Relaxed structures from a DFT study of Y on Ir's site at the coherent twin boundary on (111) in Ir (Fm-3m)

They can include metastable forms and reference structures, such as a clean host or a free molecule. Learned potentials proposed many of the starting structures, and made any amorphous part.

A guest at one site (Ir191Y), relaxed in r2SCAN:
192
Lattice="8.1569 -4.7094 0 0 9.4187 0 0 0 35.5277" pbc="T T T"
Ir 5.438 -3.14 2.202
Ir 1.36 -0.784 2.197
Ir 4.078 -0.784 2.197
Ir 6.797 -0.785 2.205
Ir 0.001 1.569 2.197
Ir 2.719 1.57 2.209
Ir 5.437 1.569 2.197
Ir 1.36 3.923 2.197
Ir 4.077 3.923 2.197
Ir 6.798 3.925 2.205
Ir 0 6.279 2.202
Ir 2.719 6.279 2.205
Ir 6.802 -3.919 4.428
Ir 5.431 -1.568 4.428
Ir 8.134 -1.557 4.39
Ir 1.359 0.785 4.427
Ir 4.079 0.785 4.427
Ir 6.793 0.79 4.428
Ir 2.719 3.14 4.427
Ir 5.461 3.153 4.39
Ir 1.357 5.488 4.428
Ir 4.08 5.488 4.428
Ir 2.719 7.823 4.39
Ir 0.007 7.851 4.428
Ir 6.796 -2.353 6.634
Ir 2.719 -0.033 6.602
Ir 8.155 0.001 6.634
Ir 1.331 2.371 6.602
Ir 4.107 2.371 6.602
Ir 6.799 2.356 6.634
Ir 5.44 4.71 6.634
Ir 1.36 7.062 6.634
Ir 4.078 7.062 6.634
Ir 0.013 0.008 6.652
Ir 5.425 0.008 6.652
Ir 2.719 4.694 6.652
Ir 5.438 -3.14 8.878
Ir 8.096 -3.136 8.878
Ir 4.106 -0.839 8.878
Ir 6.796 -0.784 8.878
Y 2.719 1.57 8.878
Ir 5.498 1.573 8.878
Ir 6.799 3.925 8.878
Ir 1.327 3.975 8.878
Ir 4.111 3.975 8.878
Ir 0 6.279 8.878
Ir 2.719 6.277 8.878
Ir 1.332 8.58 8.878
Ir 6.796 -2.353 11.123
Ir 0.013 0.008 11.105
Ir 5.425 0.008 11.105
Ir 8.155 0.001 11.123
Ir 6.799 2.356 11.123
Ir 2.719 4.694 11.105
Ir 5.44 4.71 11.123
Ir 1.36 7.062 11.123
Ir 4.078 7.062 11.123
Ir 2.719 -0.033 11.155
Ir 1.331 2.371 11.155
Ir 4.107 2.371 11.155
Ir 6.802 -3.919 13.329
Ir 5.431 -1.568 13.329
Ir 1.359 0.785 13.33
Ir 4.079 0.785 13.33
Ir 6.793 0.79 13.329
Ir 2.719 3.14 13.33
Ir 1.357 5.488 13.329
Ir 4.08 5.488 13.329
Ir 0.007 7.851 13.329
Ir 8.134 -1.557 13.366
Ir 5.461 3.153 13.366
Ir 2.719 7.823 13.366
Ir 2.719 1.57 15.548
Ir 5.438 -3.14 15.555
Ir 1.36 -0.784 15.56
Ir 4.078 -0.784 15.56
Ir 6.797 -0.785 15.552
Ir 0.001 1.569 15.56
Ir 5.437 1.569 15.56
Ir 1.36 3.923 15.56
Ir 4.077 3.923 15.56
Ir 6.798 3.925 15.552
Ir 0 6.279 15.555
Ir 2.719 6.279 15.552
Ir 6.796 -2.354 17.775
Ir 2.719 0.001 17.773
Ir 5.439 -0.001 17.771
Ir 8.155 0.001 17.775
Ir 1.36 2.354 17.773
Ir 4.078 2.354 17.773
Ir 6.799 2.356 17.775
Ir 2.719 4.711 17.771
Ir 5.44 4.71 17.775
Ir 8.155 4.709 17.771
Ir 1.359 7.062 17.775
Ir 4.078 7.062 17.775
Ir 6.797 -3.924 19.99
Ir 2.719 -1.569 19.991
Ir 5.438 -1.57 19.99
Ir 1.361 0.786 19.992
Ir 4.077 0.786 19.992
Ir 6.797 0.785 19.99
Ir 0 3.139 19.991
Ir 2.719 3.138 19.992
Ir 5.437 3.139 19.991
Ir 1.359 5.494 19.99
Ir 4.079 5.494 19.99
Ir 0 7.849 19.99
Ir 5.438 -3.14 22.211
Ir 1.359 -0.785 22.211
Ir 4.078 -0.785 22.211
Ir 6.797 -0.785 22.209
Ir 0 1.57 22.211
Ir 2.719 1.57 22.212
Ir 5.438 1.57 22.211
Ir 1.359 3.925 22.211
Ir 4.079 3.925 22.211
Ir 6.798 3.925 22.209
Ir 0 6.279 22.211
Ir 2.719 6.278 22.209
Ir 4.078 -2.355 24.416
Ir 6.797 -2.354 24.416
Ir -0.001 0 24.416
Ir 2.719 0 24.416
Ir 5.439 0 24.416
Ir 1.36 2.355 24.416
Ir 4.078 2.355 24.416
Ir 6.797 2.355 24.416
Ir 0 4.709 24.416
Ir 2.719 4.71 24.416
Ir 5.438 4.709 24.416
Ir 1.36 7.064 24.416
Ir 6.797 -3.924 26.642
Ir 2.719 -1.57 26.642
Ir 5.438 -1.57 26.642
Ir 1.36 0.785 26.642
Ir 4.078 0.785 26.642
Ir 6.798 0.785 26.642
Ir 0 3.14 26.642
Ir 2.719 3.139 26.642
Ir 5.438 3.14 26.642
Ir 1.359 5.495 26.642
Ir 4.079 5.495 26.642
Ir 0 7.849 26.642
Ir 4.078 -2.355 28.868
Ir 6.797 -2.354 28.868
Ir -0.001 0 28.868
Ir 2.719 0 28.869
Ir 5.439 0 28.868
Ir 1.36 2.355 28.869
Ir 4.078 2.355 28.869
Ir 6.797 2.355 28.868
Ir 0 4.709 28.868
Ir 2.719 4.71 28.868
Ir 5.438 4.709 28.868
Ir 1.36 7.064 28.868
Ir 5.438 -3.14 31.073
Ir 1.359 -0.785 31.074
Ir 4.078 -0.785 31.074
Ir 6.797 -0.785 31.076
Ir 0 1.57 31.074
Ir 2.719 1.57 31.072
Ir 5.438 1.57 31.074
Ir 1.359 3.925 31.074
Ir 4.079 3.925 31.074
Ir 6.798 3.925 31.076
Ir 0 6.279 31.073
Ir 2.719 6.278 31.076
Ir 6.797 -3.924 33.295
Ir 2.719 -1.569 33.294
Ir 5.438 -1.57 33.295
Ir 1.361 0.786 33.293
Ir 4.077 0.786 33.293
Ir 6.797 0.785 33.295
Ir 0 3.139 33.294
Ir 2.719 3.138 33.293
Ir 5.437 3.139 33.294
Ir 1.359 5.494 33.295
Ir 4.079 5.494 33.295
Ir 0 7.849 33.295
Ir 6.796 -2.354 35.509
Ir 2.719 0.001 35.512
Ir 5.439 -0.001 35.514
Ir 8.155 0.001 35.509
Ir 1.36 2.354 35.512
Ir 4.078 2.354 35.512
Ir 6.799 2.356 35.509
Ir 2.719 4.711 35.514
Ir 5.44 4.71 35.509
Ir 8.155 4.709 35.514
Ir 1.359 7.062 35.509
Ir 4.078 7.062 35.509

A guest at one site (Ir191Y), relaxed in r2SCAN:
192
Lattice="8.1569 -4.7094 0 0 9.4187 0 0 0 35.5277" pbc="T T T"
Ir 5.42 -3.129 2.172
Ir 1.36 -0.785 2.202
Ir 4.075 -0.781 2.204
Ir 6.796 -0.79 2.204
Ir 0 1.571 2.202
Ir 2.737 1.58 2.172
Ir 5.443 1.571 2.204
Ir 1.361 3.919 2.204
Ir 4.082 3.929 2.204
Ir 6.797 3.924 2.202
Ir 0 6.259 2.172
Ir 2.714 6.28 2.204
Ir 6.769 -3.908 4.383
Ir 2.708 -1.563 4.443
Ir 5.434 -1.569 4.426
Ir 1.388 0.801 4.383
Ir 4.081 0.788 4.426
Ir 6.798 0.781 4.426
Ir 0 3.127 4.443
Ir 2.723 3.141 4.426
Ir 5.449 3.146 4.443
Ir 1.359 5.491 4.426
Ir 4.076 5.497 4.426
Ir 0 7.816 4.383
Ir 4.079 -2.355 6.647
Ir 6.773 -2.313 6.648
Ir 2.767 0.001 6.648
Ir 5.438 0 6.642
Ir 6.774 2.313 6.648
Ir 1.384 2.396 6.648
Ir 4.078 2.354 6.647
Ir 0 4.71 6.647
Ir 2.719 4.709 6.642
Ir 5.39 4.71 6.648
Ir 1.383 7.022 6.648
Y 0 0 6.696
Ir 5.452 -3.148 8.879
Ir 1.418 -0.819 8.945
Ir 4.085 -0.78 8.886
Ir 6.79 -0.782 8.886
Ir 0 1.637 8.945
Ir 2.705 1.562 8.879
Ir 5.439 1.561 8.886
Ir 1.367 3.928 8.886
Ir 4.072 3.93 8.886
Ir 6.739 3.891 8.945
Ir 0 6.295 8.879
Ir 2.718 6.271 8.886
Ir 4.079 -2.355 11.121
Ir 6.787 -2.353 11.134
Ir 0 0 11.105
Ir 2.726 0.009 11.134
Ir 5.438 0 11.125
Ir 6.801 2.344 11.134
Ir 1.37 2.356 11.134
Ir 4.078 2.355 11.121
Ir 0 4.71 11.121
Ir 2.719 4.709 11.125
Ir 5.431 4.718 11.134
Ir 1.356 7.054 11.134
Ir 6.798 -3.925 13.328
Ir 2.721 -1.571 13.333
Ir 5.435 -1.569 13.335
Ir 1.359 0.785 13.328
Ir 4.081 0.787 13.335
Ir 6.798 0.782 13.335
Ir 0 3.142 13.333
Ir 2.722 3.141 13.335
Ir 5.436 3.139 13.333
Ir 1.359 5.491 13.335
Ir 4.076 5.496 13.335
Ir 0 7.85 13.328
Ir 5.438 -3.139 15.554
Ir 1.359 -0.785 15.551
Ir 4.078 -0.784 15.554
Ir 6.797 -0.786 15.554
Ir 0 1.569 15.551
Ir 2.719 1.57 15.554
Ir 5.439 1.57 15.554
Ir 1.36 3.923 15.554
Ir 4.079 3.926 15.554
Ir 6.798 3.925 15.551
Ir 0 6.279 15.554
Ir 2.718 6.279 15.554
Ir 4.079 -2.355 17.769
Ir 6.798 -2.355 17.771
Ir 0 0 17.77
Ir 2.718 0 17.771
Ir 5.438 0 17.77
Ir 1.359 2.354 17.771
Ir 4.078 2.354 17.769
Ir 6.798 2.355 17.771
Ir 0 4.71 17.769
Ir 2.719 4.709 17.77
Ir 5.439 4.71 17.771
Ir 1.359 7.065 17.771
Ir 6.797 -3.925 19.987
Ir 2.719 -1.57 19.987
Ir 5.438 -1.57 19.987
Ir 1.359 0.785 19.987
Ir 4.079 0.785 19.987
Ir 6.797 0.785 19.987
Ir 0 3.14 19.987
Ir 2.719 3.14 19.987
Ir 5.438 3.139 19.987
Ir 1.36 5.494 19.987
Ir 4.078 5.494 19.987
Ir 0 7.849 19.987
Ir 5.438 -3.14 22.207
Ir 1.359 -0.785 22.208
Ir 4.079 -0.785 22.207
Ir 6.797 -0.785 22.207
Ir 0 1.569 22.208
Ir 2.719 1.57 22.207
Ir 5.438 1.57 22.207
Ir 1.359 3.925 22.207
Ir 4.078 3.924 22.207
Ir 6.798 3.925 22.208
Ir 0 6.279 22.207
Ir 2.719 6.279 22.207
Ir 4.078 -2.355 24.413
Ir 6.797 -2.354 24.413
Ir 0 0 24.413
Ir 2.719 0 24.413
Ir 5.438 0 24.414
Ir 1.36 2.355 24.413
Ir 4.078 2.355 24.413
Ir 6.797 2.354 24.413
Ir 0 4.709 24.413
Ir 2.719 4.709 24.414
Ir 5.438 4.709 24.413
Ir 1.36 7.064 24.413
Ir 6.798 -3.925 26.639
Ir 2.719 -1.57 26.639
Ir 5.438 -1.57 26.639
Ir 1.359 0.784 26.639
Ir 4.078 0.785 26.639
Ir 6.798 0.785 26.639
Ir 0 3.14 26.639
Ir 2.719 3.139 26.639
Ir 5.437 3.139 26.639
Ir 1.359 5.494 26.639
Ir 4.079 5.494 26.639
Ir 0 7.85 26.639
Ir 4.078 -2.354 28.866
Ir 6.797 -2.354 28.865
Ir 0 0 28.865
Ir 2.72 0 28.865
Ir 5.438 0 28.865
Ir 1.36 2.355 28.865
Ir 4.079 2.355 28.866
Ir 6.797 2.354 28.865
Ir 0 4.709 28.866
Ir 2.719 4.709 28.865
Ir 5.437 4.709 28.865
Ir 1.36 7.064 28.865
Ir 5.438 -3.14 31.071
Ir 1.358 -0.784 31.069
Ir 4.078 -0.785 31.072
Ir 6.797 -0.785 31.072
Ir 0 1.568 31.069
Ir 2.719 1.57 31.071
Ir 5.438 1.57 31.072
Ir 1.36 3.924 31.072
Ir 4.079 3.925 31.072
Ir 6.799 3.925 31.069
Ir 0 6.28 31.071
Ir 2.719 6.279 31.072
Ir 6.798 -3.925 33.291
Ir 2.72 -1.57 33.292
Ir 5.436 -1.569 33.29
Ir 1.359 0.785 33.291
Ir 4.08 0.786 33.29
Ir 6.798 0.783 33.29
Ir 0 3.14 33.292
Ir 2.72 3.14 33.29
Ir 5.437 3.139 33.292
Ir 1.359 5.493 33.29
Ir 4.077 5.495 33.29
Ir 0 7.849 33.291
Ir 4.078 -2.355 35.513
Ir 6.798 -2.355 35.504
Ir 0 0 35.515
Ir 2.719 -0.001 35.504
Ir 5.438 0 35.51
Ir 1.359 2.355 35.504
Ir 4.079 2.355 35.513
Ir 6.797 2.355 35.504
Ir 0 4.709 35.513
Ir 2.719 4.709 35.51
Ir 5.438 4.709 35.504
Ir 1.36 7.065 35.504

A guest at one site (Ir191Y), relaxed in r2SCAN:
192
Lattice="8.1569 -4.7094 0 0 9.4187 0 0 0 35.5277" pbc="T T T"
Ir 5.436 -3.138 2.206
Ir 8.125 -3.121 2.152
Ir 4.068 -0.779 2.219
Ir 6.795 -0.784 2.206
Ir 2.751 1.588 2.152
Ir 5.44 1.571 2.206
Ir 1.359 3.912 2.219
Ir 4.081 3.926 2.206
Ir 6.808 3.931 2.219
Ir 0 6.276 2.206
Ir 2.719 6.276 2.206
Ir 1.359 8.597 2.152
Ir 5.437 -1.569 4.441
Ir 8.131 -1.528 4.441
Y 1.359 0.785 4.428
Ir 4.127 0.786 4.441
Ir 6.797 0.785 4.441
Ir 5.439 3.14 4.441
Ir 8.133 3.096 4.441
Ir 2.745 3.181 4.441
Ir 1.359 5.493 4.441
Ir 4.078 5.494 4.441
Ir 6.748 5.496 4.441
Ir 2.742 7.806 4.441
Ir 6.807 -2.36 6.646
Ir 4.068 2.349 6.646
Ir 1.359 7.076 6.646
Ir 4.082 -2.356 6.66
Ir 2.744 -0.014 6.712
Ir 5.441 -0.002 6.66
Ir 1.359 2.383 6.712
Ir 6.794 2.353 6.66
Ir 0.001 4.713 6.66
Ir 2.718 4.713 6.66
Ir 5.435 4.707 6.66
Ir 8.132 4.695 6.712
Ir 8.151 -3.136 8.897
Ir 4.096 -0.795 8.929
Ir 6.804 -0.784 8.888
Ir 2.724 1.573 8.897
Ir 5.435 1.564 8.888
Ir 8.153 1.575 8.888
Ir 1.359 3.945 8.929
Ir 4.072 3.925 8.888
Ir 6.78 3.914 8.929
Ir 2.723 6.284 8.888
Ir 5.44 6.273 8.888
Ir 1.359 8.628 8.897
Ir 4.082 -2.356 11.126
Ir 6.798 -2.355 11.122
Ir -0.001 0 11.123
Ir 2.72 0 11.123
Ir 5.441 -0.002 11.126
Ir 1.359 2.356 11.123
Ir 4.078 2.355 11.122
Ir 6.794 2.353 11.126
Ir 0 4.713 11.126
Ir 2.719 4.713 11.126
Ir 5.435 4.707 11.126
Ir 1.359 7.064 11.122
Ir 6.797 -3.924 13.33
Ir 2.719 -1.57 13.33
Ir 5.438 -1.57 13.331
Ir 1.359 0.785 13.328
Ir 4.079 0.785 13.33
Ir 6.797 0.785 13.329
Ir -0.001 3.14 13.33
Ir 2.72 3.14 13.33
Ir 5.438 3.14 13.331
Ir 1.359 5.494 13.331
Ir 4.078 5.494 13.329
Ir 0 7.848 13.33
Ir 1.359 -0.785 15.549
Ir 0 1.57 15.549
Ir 2.719 1.57 15.549
Ir 5.439 -3.139 15.551
Ir 4.079 -0.785 15.55
Ir 6.798 -0.786 15.551
Ir 5.437 1.57 15.551
Ir 1.359 3.925 15.55
Ir 4.078 3.923 15.551
Ir 6.797 3.924 15.55
Ir 0.001 6.28 15.551
Ir 2.718 6.28 15.551
Ir 4.079 -2.355 17.767
Ir 6.797 -2.355 17.768
Ir 0 0 17.767
Ir 2.719 0 17.767
Ir 5.438 0 17.767
Ir 1.359 2.355 17.767
Ir 4.078 2.355 17.768
Ir 6.797 2.355 17.767
Ir 0 4.71 17.767
Ir 2.719 4.71 17.767
Ir 5.438 4.709 17.767
Ir 1.359 7.064 17.768
Ir 6.798 -3.924 19.984
Ir 2.719 -1.57 19.984
Ir 5.438 -1.57 19.985
Ir 1.359 0.785 19.985
Ir 4.078 0.785 19.984
Ir 6.797 0.785 19.984
Ir 0 3.139 19.984
Ir 2.719 3.139 19.984
Ir 5.438 3.14 19.985
Ir 1.359 5.494 19.985
Ir 4.078 5.494 19.984
Ir 0 7.849 19.984
Ir 5.438 -3.14 22.204
Ir 1.359 -0.785 22.204
Ir 4.079 -0.785 22.204
Ir 6.797 -0.785 22.204
Ir 0 1.57 22.204
Ir 2.719 1.57 22.204
Ir 5.438 1.57 22.204
Ir 1.359 3.925 22.204
Ir 4.078 3.925 22.204
Ir 6.797 3.924 22.204
Ir 0 6.279 22.204
Ir 2.719 6.279 22.204
Ir 4.079 -2.355 24.41
Ir 6.797 -2.354 24.409
Ir 0 0 24.41
Ir 2.719 0 24.41
Ir 5.438 0 24.41
Ir 1.359 2.354 24.41
Ir 4.079 2.355 24.409
Ir 6.797 2.355 24.41
Ir 0 4.71 24.41
Ir 2.719 4.71 24.41
Ir 5.438 4.709 24.41
Ir 1.359 7.063 24.409
Ir 6.797 -3.924 26.635
Ir 2.719 -1.57 26.635
Ir 5.438 -1.57 26.638
Ir 1.359 0.785 26.635
Ir 4.079 0.785 26.635
Ir 6.797 0.785 26.635
Ir 0 3.14 26.635
Ir 2.719 3.14 26.635
Ir 5.438 3.14 26.638
Ir 1.359 5.494 26.638
Ir 4.078 5.494 26.635
Ir 0 7.849 26.635
Ir 4.078 -2.354 28.862
Ir 6.798 -2.355 28.861
Ir 0.001 0.001 28.86
Ir 2.718 0.001 28.86
Ir 5.438 0 28.862
Ir 1.359 2.353 28.86
Ir 4.078 2.354 28.861
Ir 6.797 2.355 28.862
Ir 0 4.709 28.862
Ir 2.719 4.709 28.862
Ir 5.438 4.709 28.862
Ir 1.359 7.064 28.861
Ir 5.436 -3.138 31.066
Ir 1.359 -0.785 31.067
Ir 4.079 -0.785 31.069
Ir 6.796 -0.784 31.066
Ir 0 1.57 31.067
Ir 2.719 1.57 31.067
Ir 5.44 1.571 31.066
Ir 1.359 3.925 31.069
Ir 4.08 3.925 31.066
Ir 6.797 3.924 31.069
Ir 0 6.277 31.066
Ir 2.719 6.277 31.066
Ir 6.798 -3.925 33.283
Ir 2.719 -1.569 33.283
Ir 5.437 -1.57 33.292
Ir 1.359 0.785 33.294
Ir 4.078 0.784 33.283
Ir 6.797 0.785 33.291
Ir 0.001 3.14 33.283
Ir 2.718 3.14 33.283
Ir 5.438 3.14 33.292
Ir 1.359 5.494 33.292
Ir 4.078 5.494 33.291
Ir 0 7.849 33.283
Ir 6.777 -2.343 35.476
Ir 2.721 -0.001 35.506
Ir 5.435 0.004 35.513
Ir 8.155 -0.005 35.513
Ir 1.359 2.357 35.506
Ir 4.099 2.366 35.476
Ir 6.802 2.355 35.513
Ir 2.721 4.705 35.513
Ir 5.441 4.713 35.513
Ir 8.155 4.708 35.506
Ir 1.359 7.041 35.476
Ir 4.074 7.065 35.513

A guest at one site (Ir191Y), relaxed in r2SCAN:
192
Lattice="8.1569 -4.7094 0 0 9.4187 0 0 0 35.5277" pbc="T T T"
Ir 0.011 0.006 0
Ir 5.427 0.006 0
Ir 2.719 4.697 0
Ir 5.438 -3.14 2.217
Ir 8.107 -3.14 2.217
Ir 4.104 -0.828 2.217
Ir 6.798 -0.785 2.217
Y 2.719 1.57 2.216
Ir 5.488 1.569 2.217
Ir 6.797 3.924 2.217
Ir 1.335 3.968 2.217
Ir 4.103 3.968 2.217
Ir 0 6.279 2.217
Ir 2.719 6.28 2.217
Ir 1.334 8.591 2.217
Ir 2.719 -1.557 4.437
Ir 0.011 3.133 4.437
Ir 5.427 3.133 4.437
Ir 5.44 -1.57 4.452
Ir 1.328 0.767 4.503
Ir 4.11 0.767 4.503
Ir 6.799 0.783 4.452
Ir 8.155 3.139 4.452
Ir 2.719 3.176 4.503
Ir 1.36 5.496 4.452
Ir 4.078 5.496 4.452
Ir 6.796 5.493 4.452
Ir 6.801 -2.359 6.66
Ir 4.08 -2.35 6.66
Ir 2.719 -0.002 6.668
Ir 5.46 -0.013 6.696
Ir 1.358 2.355 6.668
Ir 4.08 2.355 6.668
Ir 6.794 2.351 6.66
Ir 0.005 4.708 6.66
Ir 2.719 4.734 6.696
Ir 5.433 4.708 6.66
Ir 8.135 4.697 6.696
Ir 1.358 7.069 6.66
Ir 5.438 -3.14 8.891
Ir 1.359 -0.785 8.899
Ir 4.079 -0.785 8.899
Ir 6.796 -0.784 8.891
Ir -0.001 1.57 8.899
Ir 2.719 1.57 8.887
Ir 5.439 1.57 8.899
Ir 1.359 3.925 8.899
Ir 4.079 3.925 8.899
Ir 6.799 3.925 8.891
Ir 0 6.279 8.891
Ir 2.719 6.278 8.891
Ir 6.797 -2.353 11.119
Ir 0 0 11.124
Ir 2.719 0 11.12
Ir 5.438 0 11.124
Ir 8.155 0 11.119
Ir 1.36 2.354 11.12
Ir 4.078 2.354 11.12
Ir 6.798 2.356 11.119
Ir 2.719 4.709 11.124
Ir 5.44 4.709 11.119
Ir 1.361 7.063 11.119
Ir 4.077 7.063 11.119
Ir 6.797 -3.925 13.327
Ir 2.719 -1.57 13.325
Ir 5.438 -1.57 13.327
Ir 1.359 0.785 13.327
Ir 4.079 0.785 13.327
Ir 6.798 0.784 13.327
Ir 0 3.14 13.325
Ir 2.719 3.14 13.327
Ir 5.438 3.14 13.325
Ir 1.36 5.495 13.327
Ir 4.078 5.495 13.327
Ir -0.001 7.849 13.327
Ir 5.438 -3.14 15.547
Ir 1.36 -0.785 15.547
Ir 4.078 -0.785 15.547
Ir 6.797 -0.785 15.546
Ir 0 1.57 15.547
Ir 2.719 1.57 15.546
Ir 5.438 1.57 15.547
Ir 1.359 3.924 15.547
Ir 4.079 3.924 15.547
Ir 6.797 3.924 15.546
Ir 0 6.279 15.547
Ir 2.719 6.279 15.546
Ir 4.078 -2.354 17.764
Ir 6.798 -2.354 17.764
Ir 0 0 17.764
Ir 2.719 0 17.764
Ir 5.438 0 17.764
Ir 1.36 2.355 17.764
Ir 4.078 2.355 17.764
Ir 6.797 2.355 17.764
Ir 0 4.709 17.764
Ir 2.719 4.709 17.764
Ir 5.438 4.709 17.764
Ir 1.36 7.064 17.764
Ir 6.797 -3.925 19.981
Ir 2.719 -1.57 19.981
Ir 5.438 -1.57 19.981
Ir 1.359 0.785 19.981
Ir 4.079 0.785 19.981
Ir 6.798 0.784 19.981
Ir 0 3.14 19.981
Ir 2.719 3.14 19.981
Ir 5.438 3.14 19.981
Ir 1.36 5.495 19.981
Ir 4.078 5.495 19.981
Ir -0.001 7.849 19.981
Ir 5.438 -3.14 22.201
Ir 1.36 -0.785 22.201
Ir 4.078 -0.785 22.201
Ir 6.797 -0.785 22.201
Ir 0 1.57 22.201
Ir 2.719 1.57 22.2
Ir 5.438 1.57 22.201
Ir 1.359 3.924 22.201
Ir 4.079 3.924 22.201
Ir 6.797 3.924 22.201
Ir 0 6.279 22.201
Ir 2.719 6.279 22.201
Ir 4.078 -2.355 24.407
Ir 6.797 -2.355 24.407
Ir -0.001 0 24.407
Ir 2.719 0 24.405
Ir 5.438 0 24.407
Ir 1.36 2.355 24.405
Ir 4.078 2.355 24.405
Ir 6.798 2.355 24.407
Ir 0 4.709 24.407
Ir 2.719 4.71 24.407
Ir 5.438 4.709 24.407
Ir 1.36 7.064 24.407
Ir 6.797 -3.924 26.633
Ir 2.719 -1.569 26.632
Ir 5.438 -1.57 26.633
Ir 1.361 0.786 26.63
Ir 4.077 0.786 26.63
Ir 6.797 0.785 26.633
Ir 0.001 3.139 26.632
Ir 2.719 3.138 26.63
Ir 5.437 3.139 26.632
Ir 1.359 5.494 26.633
Ir 4.079 5.494 26.633
Ir 0 7.849 26.633
Ir 6.796 -2.354 28.857
Ir 2.719 0.001 28.858
Ir 5.439 -0.001 28.86
Ir 8.155 0.001 28.857
Ir 1.36 2.354 28.858
Ir 4.078 2.354 28.858
Ir 6.799 2.356 28.857
Ir 2.719 4.711 28.86
Ir 5.44 4.71 28.857
Ir 8.156 4.709 28.86
Ir 1.36 7.062 28.857
Ir 4.078 7.062 28.857
Ir 5.438 -3.14 31.067
Ir 1.359 -0.784 31.06
Ir 4.079 -0.784 31.06
Ir 6.798 -0.785 31.069
Ir 0 1.569 31.06
Ir 2.719 1.57 31.07
Ir 5.438 1.569 31.06
Ir 1.36 3.924 31.06
Ir 4.078 3.924 31.06
Ir 6.797 3.924 31.069
Ir 0 6.279 31.067
Ir 2.719 6.279 31.069
Ir 6.801 -3.92 33.292
Ir 5.433 -1.569 33.292
Ir 8.137 -1.558 33.257
Ir 1.358 0.784 33.287
Ir 4.08 0.784 33.287
Ir 6.794 0.789 33.292
Ir 2.719 3.141 33.287
Ir 5.457 3.151 33.257
Ir 1.358 5.489 33.292
Ir 4.08 5.489 33.292
Ir 0.005 7.85 33.292
Ir 2.719 7.826 33.257
Ir 6.795 -2.353 35.513
Ir 2.719 -0.036 35.461
Ir 8.154 0.001 35.513
Ir 1.329 2.373 35.461
Ir 4.109 2.373 35.461
Ir 6.8 2.357 35.513
Ir 5.441 4.711 35.513
Ir 1.36 7.061 35.513
Ir 4.078 7.061 35.513
